Relaxed structures from a DFT study of interstitial H in amorphous In-Zn oxide (In:Zn = 5:1)

They can include metastable forms and reference structures, such as a clean host or a free molecule. Learned potentials proposed many of the starting structures, and made any amorphous part.

A periodic cell (HIn60O102Zn12, charge +1), relaxed in r2SCAN:
175
Lattice="13.2382 0 0 0 13.2382 0 0 0 13.2382" pbc="T T T"
In 10.048 10.277 0.02
O 3.657 11.713 0.022
O 7.445 2.032 0.185
In 11.157 1.645 0.308
In 13.134 12.236 0.284
Zn 7.238 8.268 0.37
O 2.027 8.279 0.504
O 12.36 8.472 0.537
Zn 7.919 0.01 0.595
In 5.419 1.936 0.645
O 5.999 6.75 0.57
In 2.33 10.264 0.643
O 10.487 6.223 0.93
In 5.487 11.069 0.859
In 3.989 7.526 0.989
O 10.31 3.383 1.1
O 11.343 11.453 1.102
O 5.945 13.13 1.051
O 1.399 3.354 1.33
In 3.37 4.252 1.444
In 0.637 7.105 1.503
O 9.487 0.701 1.575
O 12.472 0.794 1.725
In 1.704 1.326 1.652
O 2.582 6.076 1.743
O 4.226 9.608 1.67
O 7.968 4.705 1.819
O 0.812 11.003 1.862
O 3.742 2.184 1.951
O 10.032 9.37 2.091
In 8.434 2.624 2.201
Zn 9.681 7.444 2.168
In 12.167 9.748 2.242
O 7.776 7.92 2.272
O 7.156 11.272 2.266
O 13.007 5.457 2.438
In 11.079 4.721 2.523
In 6.58 6.094 2.58
In 10.943 12.811 2.746
O 6.515 1.948 2.856
H 12.683 2.346 2.891
O 4.86 7.356 3.042
O 4.704 4.669 3.211
In 6.156 13.014 3.245
In 8.246 9.814 3.276
O 1.607 0.31 3.403
O 12.988 8.132 3.402
O 12.528 3.055 3.553
O 10.187 6.262 3.717
O 12.152 11.346 3.739
In 4.637 2.682 3.842
O 9.793 3.472 3.786
In 4.555 9.348 3.791
In 1.093 11.495 3.923
In 0.842 4.603 3.989
O 2.478 9.791 4.062
O 4.891 11.389 4.232
O 10.146 0.534 4.383
O 4.599 0.733 4.515
O 9.52 10.94 4.524
In 4.026 6.184 4.595
O 2.272 3.2 4.701
O 1.94 6.39 4.701
Zn 11.726 7.012 4.694
O 6.696 9.395 4.654
O 6.918 5.898 4.796
In 11.099 2.251 4.949
In 1.208 8.438 4.92
In 8.914 5.02 4.968
O 7.139 13.016 5.132
In 1.421 1.236 5.3
Zn 3.674 12.425 5.38
O 12.809 5.516 5.519
In 11.323 10.338 5.483
O 4.493 8.025 5.635
Zn 6.619 7.709 5.675
O 0.191 10.123 5.666
O 1.821 12.346 5.732
In 9.113 12.585 5.726
O 12.674 1.131 5.782
O 10.916 8.357 5.798
O 5.076 3.067 5.934
O 7.967 3.331 5.914
In 6.246 11.077 5.911
In 5.809 1.08 6.28
Zn 6.421 4.441 6.268
O 3.68 5.488 6.685
O 9.942 5.472 6.693
In 3.173 3.433 6.871
In 1.545 6.015 6.881
O 2.799 1.423 6.953
O 10.924 2.824 6.981
O 4.928 12.488 6.966
O 7.867 7.906 7.076
O 1.553 8.063 7.069
O 7.999 11.304 7.128
O 11.396 11.667 7.174
In 11.863 4.712 7.252
In 0.744 11.263 7.307
O 9.518 0.589 7.41
O 1.094 4.055 7.35
In 9.9 7.438 7.428
In 3.615 8.796 7.416
In 11.742 0.655 7.633
In 8.811 2.624 7.626
O 5.481 9.866 7.559
O 6.906 1.338 8.002
O 6.52 5.126 8.018
O 11.91 6.756 8.144
O 2.628 10.618 8.192
O 0.39 13.103 8.225
In 7.55 9.535 8.289
O 9.773 9.19 8.733
In 8.019 12.828 8.673
In 2.288 0.605 8.771
In 4.676 5.668 8.759
In 4.655 11.423 8.874
O 4.074 7.618 9.021
In 0.131 7.93 9.011
O 13.138 10.079 8.956
O 3.489 3.933 9.084
In 11.141 10.723 9.128
O 12.258 4.245 9.337
O 1.402 6.204 9.332
O 8.935 3.443 9.544
In 1.222 4.094 9.492
O 9.358 6.564 9.534
O 6.665 11.454 9.582
O 4.185 0.13 9.724
Zn 5.8 1.231 9.678
O 11.469 1.156 9.705
In 7.72 5.32 9.722
O 9.52 11.818 9.765
Zn 11.232 5.902 9.962
O 1.507 2.082 10.056
O 7.233 8.84 10.241
In 1.872 10.436 10.348
O 7.746 0.633 10.545
O 5.886 2.97 10.47
In 10.942 3.118 10.544
O 5.891 6.172 10.515
O 4.007 10.207 10.531
O 1.669 12.579 10.464
In 5.125 8.333 10.746
In 9.689 8.324 10.683
O 1.114 8.521 10.789
In 0.035 0.85 10.926
O 11.704 7.56 10.925
In 3.939 3.321 11.169
In 9.866 13.229 11.178
O 11.041 10.103 11.347
In 7.452 10.67 11.329
In 7.757 2.565 11.382
O 2.146 4.477 11.517
In 1.995 6.738 11.458
O 10.764 4.933 11.697
O 7.73 4.691 11.847
O 9.791 1.957 11.918
In 3.145 13.088 11.857
Zn 12.775 9.21 11.96
O 12.553 2.61 12.092
O 3.899 7.236 12.074
O 11.784 13.17 12.161
O 4.089 1.574 12.282
Zn 5.906 5.469 12.35
O 0.847 10.726 12.319
O 8.822 8.753 12.543
O 8.681 11.87 12.59
Zn 11.676 6.678 12.691
O 6.188 9.713 12.691
O 0.346 6.093 12.776
In 0.535 4.052 12.851
O 1.373 0.456 13.025
O 4.762 4.045 13.116
In 9.237 4.855 13.218

A periodic cell (HIn60O102Zn12, charge +1), relaxed in HSE06:
175
Lattice="13.2382 0 0 0 13.2382 0 0 0 13.2382" pbc="T T T"
In 10.034 10.315 0.003
O 3.652 11.695 0.003
O 7.423 2.025 0.164
In 11.163 1.661 0.296
In 13.135 12.246 0.274
Zn 7.215 8.289 0.379
Zn 7.911 0.013 0.596
In 5.404 1.917 0.597
O 5.981 6.756 0.571
O 2.03 8.298 0.586
O 12.394 8.44 0.561
In 2.322 10.274 0.66
O 10.47 6.21 0.929
In 5.463 11.091 0.9
In 3.983 7.538 0.987
O 10.308 3.388 1.102
O 11.351 11.454 1.085
O 5.932 13.138 1.079
O 1.447 3.336 1.308
In 3.398 4.245 1.469
In 0.657 7.08 1.524
O 9.489 0.71 1.561
O 12.45 0.801 1.71
In 1.748 1.328 1.676
O 2.611 6.065 1.721
O 4.222 9.621 1.696
O 7.947 4.704 1.791
O 0.806 11.021 1.861
O 3.793 2.186 1.966
O 10.025 9.385 2.056
In 8.445 2.635 2.184
Zn 9.69 7.451 2.17
In 12.17 9.744 2.221
O 7.785 7.93 2.264
O 7.162 11.292 2.277
In 11.074 4.723 2.525
O 13.009 5.447 2.467
In 6.593 6.112 2.577
In 10.962 12.827 2.723
O 6.583 1.927 2.885
H 12.661 2.356 2.904
O 4.867 7.355 3.045
O 4.708 4.66 3.234
In 8.245 9.828 3.268
In 6.183 13.009 3.265
O 1.582 0.32 3.411
O 12.98 8.142 3.413
O 12.491 3.056 3.565
O 10.196 6.26 3.714
O 12.142 11.333 3.718
In 4.765 2.673 3.823
O 9.779 3.48 3.782
In 4.546 9.349 3.802
In 1.081 11.494 3.917
In 0.801 4.599 4.04
O 2.471 9.798 4.072
O 4.903 11.381 4.245
O 10.169 0.504 4.379
O 4.635 0.736 4.507
In 4.016 6.194 4.581
O 6.7 9.401 4.646
O 9.507 10.909 4.55
O 2.195 3.197 4.735
O 1.938 6.398 4.69
Zn 11.707 7.027 4.719
O 6.948 5.902 4.783
In 1.204 8.445 4.91
In 11.067 2.242 4.956
In 8.927 5.024 4.98
O 7.149 13 5.148
In 1.392 1.229 5.311
Zn 3.681 12.433 5.373
In 11.332 10.344 5.47
O 12.818 5.544 5.563
O 4.479 8.031 5.629
Zn 6.648 7.713 5.66
O 0.195 10.13 5.661
O 1.821 12.345 5.711
In 9.12 12.567 5.725
O 12.656 1.158 5.809
O 10.931 8.381 5.836
O 5.089 3.04 5.932
O 7.991 3.36 5.945
In 6.251 11.07 5.917
In 5.812 1.052 6.292
Zn 6.426 4.431 6.282
O 3.691 5.461 6.649
O 9.957 5.545 6.671
In 3.165 3.415 6.83
In 1.572 6.009 6.854
O 2.771 1.419 6.957
O 10.898 2.876 6.951
O 4.928 12.476 6.967
O 7.871 7.94 7.084
O 1.553 8.045 7.058
O 7.987 11.3 7.145
O 11.375 11.661 7.151
In 11.832 4.748 7.264
In 0.774 11.248 7.295
O 9.532 0.596 7.382
O 1.123 4.076 7.353
In 9.891 7.478 7.449
In 3.619 8.796 7.407
In 11.745 0.627 7.632
In 8.819 2.61 7.635
O 5.472 9.874 7.563
O 6.919 1.307 7.997
O 6.528 5.143 8.024
O 11.887 6.793 8.187
O 2.627 10.596 8.187
O 0.399 13.072 8.207
In 7.52 9.535 8.315
In 4.675 5.631 8.742
In 8.051 12.816 8.676
In 2.279 0.6 8.773
O 9.737 9.212 8.784
O 13.131 10.068 8.928
In 4.673 11.415 8.883
O 4.062 7.573 8.97
In 0.168 7.934 8.971
O 3.497 3.915 9.068
In 11.151 10.716 9.098
O 12.254 4.263 9.324
O 1.39 6.2 9.35
O 8.932 3.456 9.534
In 1.226 4.09 9.468
O 9.338 6.591 9.568
O 6.694 11.458 9.613
O 4.172 0.106 9.712
Zn 5.811 1.196 9.676
O 11.505 1.206 9.671
In 7.712 5.339 9.731
O 9.629 11.909 9.713
O 1.484 2.077 10.031
Zn 11.23 5.916 9.98
O 7.093 8.827 10.231
In 1.87 10.438 10.354
O 7.779 0.647 10.525
O 5.88 2.925 10.488
In 10.945 3.127 10.53
O 5.847 6.118 10.519
O 3.989 10.184 10.5
O 1.651 12.584 10.477
In 5.059 8.288 10.698
In 9.748 8.333 10.71
O 1.109 8.522 10.77
In 0.013 0.866 10.899
O 11.701 7.545 10.989
In 3.946 3.318 11.155
In 9.851 13.231 11.201
In 7.765 2.566 11.366
In 1.97 6.721 11.434
O 11.048 10.099 11.359
In 7.401 10.602 11.364
O 2.153 4.459 11.481
O 10.757 4.914 11.694
O 7.739 4.684 11.842
O 9.803 1.963 11.906
In 3.113 13.083 11.872
Zn 12.781 9.195 11.976
O 12.564 2.617 12.093
O 3.845 7.27 12.067
O 11.792 13.186 12.146
O 4.059 1.566 12.263
O 0.854 10.722 12.326
Zn 5.918 5.447 12.369
O 8.76 8.851 12.474
O 8.66 11.873 12.56
Zn 11.707 6.636 12.723
In 0.591 4.018 12.834
O 0.38 6.057 12.795
O 6.167 9.744 12.763
O 1.39 0.444 13.077
O 4.75 4.026 13.112
In 9.241 4.843 13.21

A periodic cell (HIn60O102Zn12, charge -1), relaxed in r2SCAN:
175
Lattice="13.2382 0 0 0 13.2382 0 0 0 13.2382" pbc="T T T"
In 9.969 10.348 0.008
O 3.609 11.678 0.038
O 7.403 2.014 0.155
O 2.16 8.292 0.159
In 11.145 1.672 0.282
In 13.097 12.246 0.286
Zn 7.241 8.273 0.413
Zn 7.849 0.02 0.534
O 6.037 6.737 0.522
O 12.529 8.495 0.624
In 5.38 1.941 0.662
In 2.265 10.249 0.684
In 4.087 7.594 0.878
O 10.479 6.217 0.984
In 5.391 11.082 1.02
O 10.354 3.406 1.102
O 11.31 11.454 1.093
O 5.894 13.132 1.075
O 1.326 3.508 1.26
In 3.362 4.255 1.372
O 9.434 0.723 1.519
In 0.869 7.172 1.457
O 12.443 0.717 1.648
O 2.725 6.129 1.577
In 1.385 1.497 1.666
O 7.943 4.684 1.727
O 4.087 9.62 1.824
O 3.649 2.215 1.907
O 9.996 9.341 2
O 0.82 11.018 1.985
In 8.426 2.646 2.187
O 7.224 11.3 2.229
Zn 9.696 7.407 2.272
O 7.784 7.879 2.293
In 12.116 9.762 2.251
In 11.21 4.7 2.567
O 13.037 5.782 2.569
In 6.587 6.043 2.557
In 10.821 12.855 2.697
O 6.49 1.97 2.827
H 1.571 8.424 2.836
O 4.893 7.326 2.979
O 4.711 4.633 3.17
In 8.246 9.801 3.245
In 6.253 13.047 3.255
O 1.549 0.487 3.399
O 12.518 3.314 3.635
O 9.761 3.431 3.735
O 12.008 11.458 3.697
In 4.524 2.647 3.822
O 10.217 6.222 3.783
O 12.443 8.533 3.915
In 4.692 9.225 3.904
In 0.793 11.847 3.957
In 0.78 4.676 4.062
O 5.014 11.351 4.111
O 10.121 0.554 4.387
O 4.628 0.692 4.481
In 4.04 6.117 4.546
O 9.521 10.836 4.518
O 2.328 3.245 4.711
O 7.019 5.808 4.739
O 1.968 6.395 4.68
In 1.217 8.526 4.745
O 6.777 9.339 4.695
In 11.212 2.251 4.837
Zn 11.612 7.029 4.916
In 8.972 4.938 4.986
O 3.001 9.602 5.128
O 7.238 12.988 5.142
In 1.47 1.341 5.336
Zn 3.722 12.28 5.252
In 11.383 10.16 5.351
O 0.286 10.318 5.527
O 12.715 1.026 5.703
O 12.848 5.651 5.69
Zn 6.749 7.576 5.72
O 4.8 7.694 5.687
O 1.893 12.443 5.662
In 9.276 12.482 5.784
O 5.077 3.03 5.896
O 7.98 3.261 5.895
In 6.325 11.08 5.879
O 10.871 8.349 6.13
In 5.835 1.046 6.242
Zn 6.439 4.388 6.191
O 3.644 5.444 6.664
O 9.939 5.413 6.761
In 1.544 6.024 6.84
O 10.995 2.794 6.919
In 3.206 3.423 6.904
O 11.201 11.687 6.946
O 4.938 12.45 6.894
O 2.818 1.43 6.998
O 1.442 8.075 6.995
In 3.603 8.834 7.102
O 7.839 7.818 7.219
In 0.871 11.276 7.243
O 8.024 11.271 7.157
O 1.108 4.037 7.346
In 11.879 4.698 7.318
O 9.53 0.598 7.431
O 5.477 9.87 7.493
In 11.751 0.675 7.581
In 8.855 2.601 7.592
In 9.842 7.353 7.618
O 6.536 5.083 7.94
O 6.891 1.306 7.988
O 2.629 10.646 8.236
O 0.384 13.07 8.185
O 11.866 6.735 8.325
In 7.495 9.521 8.323
In 4.684 5.707 8.622
In 8.014 12.82 8.669
In 2.288 0.58 8.79
O 4.025 7.659 8.8
In 0.199 7.983 8.834
O 9.669 9.199 8.835
O 13.043 10.099 8.769
In 4.664 11.397 8.826
In 11.073 10.73 8.885
O 3.515 3.956 9.074
O 1.407 6.232 9.322
O 12.303 4.228 9.375
O 8.953 3.436 9.505
In 1.263 4.11 9.474
O 6.677 11.425 9.601
O 4.188 0.089 9.696
Zn 5.784 1.212 9.661
O 11.515 1.185 9.661
In 7.713 5.291 9.669
O 9.358 6.554 9.664
O 9.618 11.901 9.67
O 1.518 2.075 10.051
Zn 11.312 5.925 10.107
O 7.06 8.812 10.254
O 5.901 2.966 10.419
O 5.874 6.117 10.395
In 1.922 10.455 10.367
O 7.743 0.635 10.529
In 10.935 3.101 10.512
O 4.035 10.199 10.533
O 1.659 12.58 10.497
In 5.028 8.266 10.563
O 1.052 8.587 10.682
In 9.736 8.362 10.759
In 0.024 0.853 10.916
In 3.963 3.349 11.136
O 11.66 7.57 11.136
In 9.843 13.208 11.174
In 7.743 2.568 11.368
In 1.982 6.823 11.438
O 11.009 10.128 11.402
In 7.281 10.582 11.413
O 2.146 4.494 11.484
O 10.835 4.863 11.734
O 7.751 4.698 11.816
O 9.777 1.952 11.894
O 3.973 7.11 11.947
Zn 12.737 9.24 11.935
In 3.101 13.117 11.934
O 12.554 2.584 12.081
O 11.756 13.174 12.141
O 4.137 1.569 12.221
Zn 5.897 5.497 12.268
O 0.813 10.739 12.358
O 8.688 8.88 12.487
O 8.601 11.887 12.536
In 0.48 4.109 12.731
O 0.375 6.144 12.773
Zn 11.727 6.781 12.895
O 6.102 9.719 12.882
O 1.331 0.498 13.044
O 4.785 4.044 13.067
In 9.271 4.853 13.202

A periodic cell (HIn60O102Zn12, charge -1), relaxed in HSE06:
175
Lattice="13.2382 0 0 0 13.2382 0 0 0 13.2382" pbc="T T T"
In 9.929 10.347 0.037
O 3.599 11.666 0.038
O 7.38 2 0.134
O 2.154 8.298 0.201
In 11.137 1.692 0.267
In 13.073 12.239 0.267
Zn 7.221 8.275 0.407
Zn 7.844 0.023 0.536
O 6.015 6.739 0.524
In 5.366 1.916 0.628
O 12.555 8.471 0.66
In 2.258 10.25 0.704
In 4.077 7.594 0.875
O 10.468 6.204 0.981
In 5.374 11.09 1.037
O 10.344 3.408 1.109
O 11.301 11.455 1.093
O 5.885 13.128 1.096
O 1.371 3.474 1.244
In 3.389 4.241 1.394
O 9.434 0.734 1.51
In 0.887 7.145 1.476
O 12.425 0.728 1.623
O 2.744 6.109 1.553
In 1.355 1.486 1.674
O 7.921 4.685 1.709
O 4.088 9.622 1.835
O 3.704 2.221 1.926
O 9.99 9.344 1.994
O 0.814 11.019 1.987
In 8.426 2.658 2.183
In 12.114 9.761 2.244
O 7.214 11.3 2.238
Zn 9.694 7.402 2.269
O 7.785 7.886 2.286
In 11.201 4.703 2.574
O 13.053 5.744 2.558
In 6.593 6.058 2.56
In 10.836 12.877 2.677
O 6.539 1.948 2.848
H 1.564 8.416 2.853
O 4.893 7.325 2.981
O 4.714 4.634 3.196
In 8.237 9.807 3.243
In 6.265 13.036 3.265
O 1.507 0.496 3.401
O 12.479 3.331 3.655
O 9.737 3.441 3.737
O 12.006 11.465 3.678
In 4.619 2.642 3.811
O 10.225 6.223 3.782
O 12.428 8.543 3.921
In 4.692 9.222 3.908
In 0.785 11.845 3.945
In 0.753 4.668 4.093
O 5.016 11.343 4.125
O 10.145 0.549 4.374
O 4.661 0.696 4.479
In 4.033 6.125 4.542
O 9.513 10.818 4.516
O 2.279 3.249 4.737
O 7.041 5.807 4.732
O 1.967 6.39 4.675
In 1.21 8.523 4.747
O 6.772 9.346 4.687
In 11.184 2.264 4.851
In 8.979 4.946 4.995
Zn 11.584 7.041 4.955
O 3.006 9.56 5.133
O 7.25 12.972 5.143
In 1.456 1.34 5.337
In 11.39 10.158 5.312
Zn 3.734 12.299 5.257
O 0.295 10.323 5.507
O 1.893 12.44 5.631
O 12.709 1.084 5.732
O 12.853 5.661 5.71
Zn 6.76 7.577 5.714
O 4.81 7.682 5.684
In 9.289 12.478 5.764
O 5.09 3.007 5.904
O 8.006 3.292 5.936
In 6.334 11.076 5.881
In 5.855 1.026 6.244
Zn 6.446 4.38 6.219
O 10.895 8.388 6.174
O 3.654 5.424 6.652
O 9.973 5.487 6.723
In 1.563 6.023 6.816
O 10.977 2.838 6.912
In 3.197 3.415 6.882
O 11.181 11.698 6.866
O 4.953 12.445 6.888
O 2.778 1.437 7.003
O 1.451 8.055 7
In 3.619 8.819 7.093
O 7.857 7.856 7.205
In 0.895 11.258 7.224
O 8.029 11.267 7.163
In 11.867 4.73 7.331
O 9.555 0.602 7.407
O 1.128 4.074 7.367
O 5.472 9.879 7.492
In 11.768 0.699 7.583
In 8.866 2.583 7.607
In 9.841 7.383 7.637
O 6.914 1.271 7.98
O 6.547 5.105 7.959
O 2.625 10.637 8.238
O 0.389 13.039 8.159
O 11.857 6.76 8.348
In 7.475 9.52 8.332
In 4.687 5.679 8.625
O 12.999 10.075 8.696
In 11.052 10.725 8.741
In 8.059 12.804 8.668
In 2.27 0.577 8.792
O 4.033 7.628 8.767
In 0.208 7.987 8.826
In 4.676 11.396 8.824
O 9.645 9.222 8.874
O 3.523 3.946 9.069
O 12.299 4.246 9.371
O 1.387 6.245 9.382
O 8.949 3.447 9.498
In 1.266 4.122 9.473
Zn 5.789 1.182 9.636
O 11.565 1.243 9.631
O 6.701 11.433 9.611
O 9.728 11.96 9.625
O 4.175 0.077 9.656
In 7.715 5.314 9.689
O 9.342 6.592 9.679
O 1.498 2.075 10.031
Zn 11.305 5.934 10.121
O 6.979 8.817 10.236
O 5.892 2.909 10.44
O 5.852 6.083 10.411
In 1.943 10.467 10.373
O 7.795 0.63 10.508
In 10.934 3.109 10.503
In 4.986 8.245 10.532
O 4.035 10.195 10.51
O 1.65 12.586 10.509
O 1.047 8.622 10.669
In 9.79 8.389 10.785
In 0.011 0.881 10.912
In 3.965 3.333 11.129
O 11.67 7.557 11.171
In 9.833 13.18 11.2
In 7.75 2.553 11.353
In 1.954 6.836 11.435
In 7.249 10.548 11.417
O 2.156 4.469 11.467
O 11.001 10.104 11.5
O 10.799 4.847 11.72
O 7.757 4.676 11.814
O 9.788 1.94 11.877
O 3.928 7.154 11.934
Zn 12.744 9.245 11.966
In 3.058 13.11 11.966
O 12.561 2.602 12.096
O 11.759 13.191 12.125
O 4.1 1.552 12.215
Zn 5.912 5.467 12.288
O 0.825 10.746 12.373
O 8.649 8.898 12.453
O 8.583 11.876 12.526
In 0.533 4.089 12.732
O 0.396 6.119 12.782
Zn 11.753 6.77 12.926
O 6.099 9.747 12.914
O 1.315 0.483 13.073
O 4.771 4.022 13.059
In 9.272 4.843 13.199

A periodic cell (In60O102Zn12), relaxed in r2SCAN:
174
Lattice="13.2382 0 0 0 13.2382 0 0 0 13.2382" pbc="T T T"
In 10.02 10.261 0.017
O 3.662 11.675 0.027
O 7.396 2.006 0.177
In 11.148 1.652 0.28
In 13.098 12.24 0.278
Zn 7.239 8.25 0.397
O 2.046 8.337 0.537
O 5.989 6.749 0.556
O 12.38 8.487 0.567
Zn 7.848 13.218 0.587
In 5.371 1.937 0.684
In 2.296 10.318 0.719
O 10.496 6.195 0.96
In 4.007 7.569 0.977
In 5.448 11.051 0.982
O 10.325 3.373 1.09
O 11.324 11.418 1.089
O 5.889 13.119 1.084
O 1.324 3.46 1.267
In 3.336 4.26 1.408
O 9.434 0.701 1.521
In 0.686 7.124 1.504
O 12.433 0.682 1.651
In 1.415 1.46 1.696
O 7.93 4.683 1.738
O 2.62 6.105 1.682
O 4.141 9.638 1.841
O 3.642 2.212 1.933
O 0.819 11.004 2.04
O 10.035 9.329 2.115
In 8.399 2.631 2.186
Zn 9.691 7.383 2.225
O 7.787 7.885 2.288
In 12.155 9.75 2.264
O 7.219 11.302 2.262
O 13.015 5.609 2.522
In 11.183 4.618 2.566
In 6.578 6.051 2.573
In 10.821 12.824 2.681
O 6.454 1.963 2.837
O 4.87 7.325 3.021
O 4.702 4.646 3.199
In 8.253 9.8 3.274
In 6.144 13.045 3.262
O 1.52 0.458 3.441
O 13.08 8.23 3.442
O 12.519 3.267 3.68
O 9.737 3.408 3.742
O 10.269 6.212 3.741
O 11.957 11.383 3.733
In 4.524 2.661 3.844
In 4.703 9.237 3.913
In 0.749 11.824 4
In 0.801 4.643 4.062
O 4.966 11.36 4.158
O 10.122 0.551 4.359
O 4.534 0.704 4.513
In 4.037 6.123 4.591
O 9.445 10.911 4.606
O 2.32 3.24 4.738
O 7.029 5.823 4.746
O 1.971 6.44 4.688
Zn 11.788 7.03 4.676
O 6.761 9.358 4.696
In 11.206 2.232 4.861
In 8.987 4.96 4.969
In 1.231 8.514 4.982
O 2.985 9.588 5.117
O 7.11 13.046 5.149
Zn 3.653 12.262 5.291
In 1.453 1.327 5.366
In 11.265 10.344 5.529
O 0.188 10.258 5.568
O 12.696 0.972 5.721
O 12.885 5.653 5.654
Zn 6.75 7.585 5.724
O 4.803 7.707 5.733
O 1.82 12.404 5.715
In 9.084 12.63 5.714
O 11.002 8.35 5.844
O 5.073 3.061 5.925
O 7.998 3.309 5.927
In 6.282 11.081 5.902
Zn 6.451 4.406 6.234
In 5.704 1.048 6.305
O 9.975 5.444 6.719
O 3.612 5.46 6.703
O 10.986 2.782 6.931
In 3.192 3.433 6.921
In 1.519 6.014 6.877
O 4.878 12.427 6.923
O 2.845 1.425 7.002
O 7.963 7.916 7.103
O 1.468 8.064 7.109
O 8.007 11.315 7.139
In 3.625 8.839 7.167
O 11.434 11.661 7.198
In 11.886 4.688 7.272
In 0.764 11.285 7.309
O 9.524 0.576 7.414
O 1.078 4.02 7.357
In 9.957 7.417 7.466
O 5.501 9.859 7.522
In 11.75 0.654 7.608
In 8.851 2.597 7.608
O 6.876 1.3 7.989
O 6.508 5.17 7.962
O 11.902 6.754 8.235
O 2.614 10.651 8.222
In 7.556 9.537 8.3
O 0.405 13.124 8.255
In 4.649 5.727 8.674
In 8.007 12.824 8.68
In 2.32 0.577 8.807
O 9.778 9.194 8.766
O 4.034 7.683 8.881
O 13.142 10.096 8.948
In 4.65 11.389 8.852
In 0.18 7.954 8.965
O 3.498 3.958 9.095
In 11.15 10.727 9.157
O 1.397 6.196 9.342
O 12.267 4.233 9.352
O 8.929 3.43 9.52
In 1.231 4.077 9.488
O 9.346 6.542 9.567
O 6.668 11.424 9.586
O 4.201 0.096 9.718
Zn 5.793 1.219 9.687
O 11.466 1.17 9.67
In 7.69 5.302 9.688
O 9.543 11.851 9.739
Zn 11.252 5.907 10.017
O 1.524 2.066 10.072
O 7.173 8.822 10.25
O 5.9 2.986 10.427
In 1.901 10.434 10.359
In 10.92 3.102 10.519
O 5.838 6.153 10.475
O 4.029 10.203 10.543
O 1.67 12.568 10.519
O 7.718 0.627 10.552
In 5.061 8.299 10.643
In 9.673 8.311 10.695
O 1.096 8.538 10.791
In 0.01 0.829 10.874
O 11.66 7.565 11.01
In 3.959 3.341 11.155
In 9.816 13.208 11.204
In 7.732 2.566 11.391
In 1.982 6.734 11.433
O 11.035 10.116 11.362
In 7.348 10.63 11.376
O 2.137 4.478 11.505
O 10.803 4.889 11.713
O 7.739 4.703 11.826
O 9.767 1.951 11.904
In 3.111 13.114 11.94
O 3.873 7.27 12.05
Zn 12.762 9.209 11.965
O 12.545 2.575 12.067
O 11.76 13.157 12.126
O 4.15 1.565 12.233
Zn 5.914 5.475 12.331
O 0.829 10.726 12.387
O 8.788 8.758 12.536
O 8.637 11.846 12.582
In 0.467 4.088 12.765
O 0.349 6.132 12.767
Zn 11.671 6.726 12.769
O 6.165 9.714 12.814
O 1.356 0.465 13.086
O 4.755 4.053 13.094
In 9.258 4.849 13.213
